Relaxed point defects in HoNiSi2 (Cmcm)

Each is one defect in a periodic cell, named by the atoms that it adds and removes. Nearby atoms may have rearranged, and its site needn't be the most stable one. Unless it was free, the lattice is the bulk crystal's, which may come from another functional.

One Ni vacancy (Ho18Ni17Si36), relaxed in r2SCAN:
71
Lattice="-5.9232 -8.1709 0 0 -16.3417 0 0 0 11.8167" pbc="T T T"
Si -4.008 -20.405 0.985
Si -1.966 -17.009 0.985
Ho 0 -14.672 0.985
Ho -3.95 -14.605 0.985
Si -1.916 -12.234 0.985
Ni -3.918 -11.086 0.985
Si 0 -8.853 0.985
Si -3.958 -8.838 0.985
Ho -1.973 -6.434 0.985
Si 0 -4.088 0.985
Ni -2.006 -2.915 0.985
Ni -3.973 -21.607 2.935
Ho -3.956 -18.076 2.944
Si -1.972 -15.687 2.947
Ni -1.95 -13.436 2.935
Si 0 -12.226 2.902
Ho -1.967 -9.905 2.944
Si -3.951 -7.516 2.947
Si 0 -7.507 2.94
Si -3.944 -12.262 2.958
Ni 0 -5.259 2.958
Si -1.979 -4.091 2.958
Ho 0 -1.75 2.953
Si -3.954 -20.442 4.926
Si -1.978 -16.996 4.918
Ho -3.945 -14.606 4.914
Ho 0 -14.616 4.927
Si -1.969 -12.271 4.926
Ni -3.944 -11.07 4.925
Ni 0 -11.063 4.894
Si -3.945 -8.825 4.918
Si 0 -8.811 4.92
Ho -1.978 -6.435 4.914
Si 0 -4.085 4.922
Ni -1.979 -2.899 4.925
Ni -3.955 -21.621 6.893
Ho -3.953 -18.069 6.893
Si -1.978 -15.693 6.893
Ni -1.968 -13.45 6.893
Si -3.937 -12.251 6.893
Si 0 -12.242 6.893
Ho -1.971 -9.898 6.893
Si -3.946 -7.522 6.893
Si 0 -7.51 6.893
Ni 0 -5.261 6.893
Si -1.987 -4.08 6.893
Ho 0 -1.733 6.893
Si -3.954 -20.442 8.861
Si -1.978 -16.996 8.868
Ho -3.945 -14.606 8.872
Ho 0 -14.616 8.859
Si -1.969 -12.271 8.861
Ni -3.944 -11.07 8.861
Ni 0 -11.063 8.892
Si -3.945 -8.825 8.868
Si 0 -8.811 8.867
Ho -1.978 -6.435 8.872
Si 0 -4.085 8.864
Ni -1.979 -2.899 8.861
Ho -3.956 -18.076 10.842
Si -1.972 -15.687 10.84
Si -3.944 -12.262 10.828
Ho -1.967 -9.905 10.842
Si -3.951 -7.516 10.84
Si 0 -7.507 10.846
Ni 0 -5.259 10.829
Si -1.979 -4.091 10.828
Ho 0 -1.75 10.833
Ni -3.973 -21.607 10.852
Ni -1.95 -13.436 10.852
Si 0 -12.226 10.884

One Ho vacancy (Ho17Ni18Si36), relaxed in r2SCAN:
71
Lattice="-5.9232 -8.1709 0 0 -16.3417 0 0 0 11.8167" pbc="T T T"
Si -3.998 -20.478 0.985
Si -1.979 -17.002 0.985
Ho -3.922 -14.602 0.985
Si -1.925 -12.307 0.985
Ni -3.938 -11.073 0.985
Ni 0 -11.036 0.985
Si -3.944 -8.831 0.985
Si 0 -8.814 0.985
Ho -2.002 -6.431 0.985
Si 0 -4.094 0.985
Ni -1.985 -2.902 0.985
Ho -3.963 -18.098 2.944
Si -1.907 -15.673 2.922
Si 0 -12.305 2.903
Ho -1.96 -9.927 2.944
Si -4.016 -7.502 2.922
Ni -3.933 -21.609 2.973
Ni -1.99 -13.438 2.973
Si -3.953 -12.249 2.951
Si 0 -7.516 2.953
Ni 0 -5.276 2.956
Si -1.971 -4.078 2.951
Ho 0 -1.743 2.952
Si -3.947 -20.425 4.929
Si -1.98 -16.988 4.899
Ho -3.948 -14.616 4.914
Ho 0 -14.592 4.912
Si -1.976 -12.254 4.929
Ni -3.949 -11.065 4.924
Ni 0 -11.077 4.91
Si -3.943 -8.817 4.899
Si 0 -8.83 4.921
Ho -1.976 -6.445 4.914
Si 0 -4.093 4.929
Ni -1.974 -2.894 4.924
Ni -3.949 -21.617 6.893
Ho -3.953 -18.08 6.893
Si -1.977 -15.694 6.893
Ni -1.974 -13.447 6.893
Si -3.954 -12.254 6.893
Si 0 -12.248 6.893
Ho -1.97 -9.909 6.893
Si -3.946 -7.523 6.893
Si 0 -7.522 6.893
Ni 0 -5.283 6.893
Si -1.969 -4.083 6.893
Ho 0 -1.725 6.893
Si -3.947 -20.425 8.857
Si -1.98 -16.988 8.887
Ho -3.948 -14.616 8.872
Ho 0 -14.592 8.874
Si -1.976 -12.254 8.857
Ni -3.949 -11.065 8.862
Ni 0 -11.077 8.877
Si -3.943 -8.817 8.887
Si 0 -8.83 8.865
Ho -1.976 -6.445 8.872
Si 0 -4.093 8.858
Ni -1.974 -2.894 8.862
Ni -3.933 -21.609 10.813
Ho -3.963 -18.098 10.842
Ni -1.99 -13.438 10.813
Si -3.953 -12.249 10.835
Ho -1.96 -9.927 10.842
Si 0 -7.516 10.833
Ni 0 -5.276 10.83
Si -1.971 -4.078 10.835
Ho 0 -1.743 10.834
Si -1.907 -15.673 10.864
Si 0 -12.305 10.883
Si -4.016 -7.502 10.864

One Si vacancy (Ho18Ni18Si35), relaxed in r2SCAN:
71
Lattice="-5.9232 -8.1709 0 0 -16.3417 0 0 0 11.8167" pbc="T T T"
Si -3.92 -20.417 0.985
Si -2.004 -16.982 0.985
Ho -3.95 -14.6 0.985
Ho 0 -14.613 0.985
Si -2.003 -12.246 0.985
Ni 0 -11.188 0.985
Ni -3.957 -11.047 0.985
Si -3.919 -8.811 0.985
Ho -1.973 -6.429 0.985
Si 0 -4.084 0.985
Ni -1.966 -2.876 0.985
Si -3.956 -12.253 2.945
Si 0 -7.602 2.918
Ni 0 -5.3 2.937
Si -1.967 -4.082 2.945
Ni -3.945 -21.613 2.954
Ho -3.971 -18.087 2.963
Si -1.955 -15.681 2.951
Ni -1.978 -13.442 2.954
Si 0 -12.243 2.988
Ho -1.952 -9.916 2.963
Si -3.968 -7.51 2.951
Ho 0 -1.729 2.95
Si -3.955 -20.428 4.925
Si -1.983 -16.995 4.917
Ho -3.964 -14.606 4.907
Ho 0 -14.612 4.935
Si -1.968 -12.257 4.925
Ni -3.949 -11.068 4.916
Ni 0 -11.051 4.946
Si -3.94 -8.824 4.917
Si 0 -8.797 4.931
Ho -1.959 -6.435 4.907
Si 0 -4.089 4.91
Ni -1.974 -2.898 4.916
Ni -3.944 -21.618 6.893
Ho -3.944 -18.07 6.893
Si -1.976 -15.691 6.893
Ni -1.979 -13.447 6.893
Si 0 -12.255 6.893
Si -3.948 -12.245 6.893
Ho -1.979 -9.9 6.893
Si -3.948 -7.52 6.893
Si 0 -7.505 6.893
Ni 0 -5.263 6.893
Si -1.975 -4.074 6.893
Ho 0 -1.73 6.893
Ni 0 -11.051 8.84
Si -3.955 -20.428 8.862
Si -1.983 -16.995 8.87
Ho -3.964 -14.606 8.879
Ho 0 -14.612 8.851
Si -1.968 -12.257 8.862
Ni -3.949 -11.068 8.87
Si -3.94 -8.824 8.87
Si 0 -8.797 8.855
Ho -1.959 -6.435 8.879
Si 0 -4.089 8.876
Ni -1.974 -2.898 8.87
Ni -3.945 -21.613 10.832
Ho -3.971 -18.087 10.823
Si -1.955 -15.681 10.835
Ni -1.978 -13.442 10.832
Si -3.956 -12.253 10.841
Si 0 -12.243 10.798
Ho -1.952 -9.916 10.823
Si -3.968 -7.51 10.835
Ni 0 -5.3 10.849
Si -1.967 -4.082 10.841
Ho 0 -1.729 10.836
Si 0 -7.602 10.868
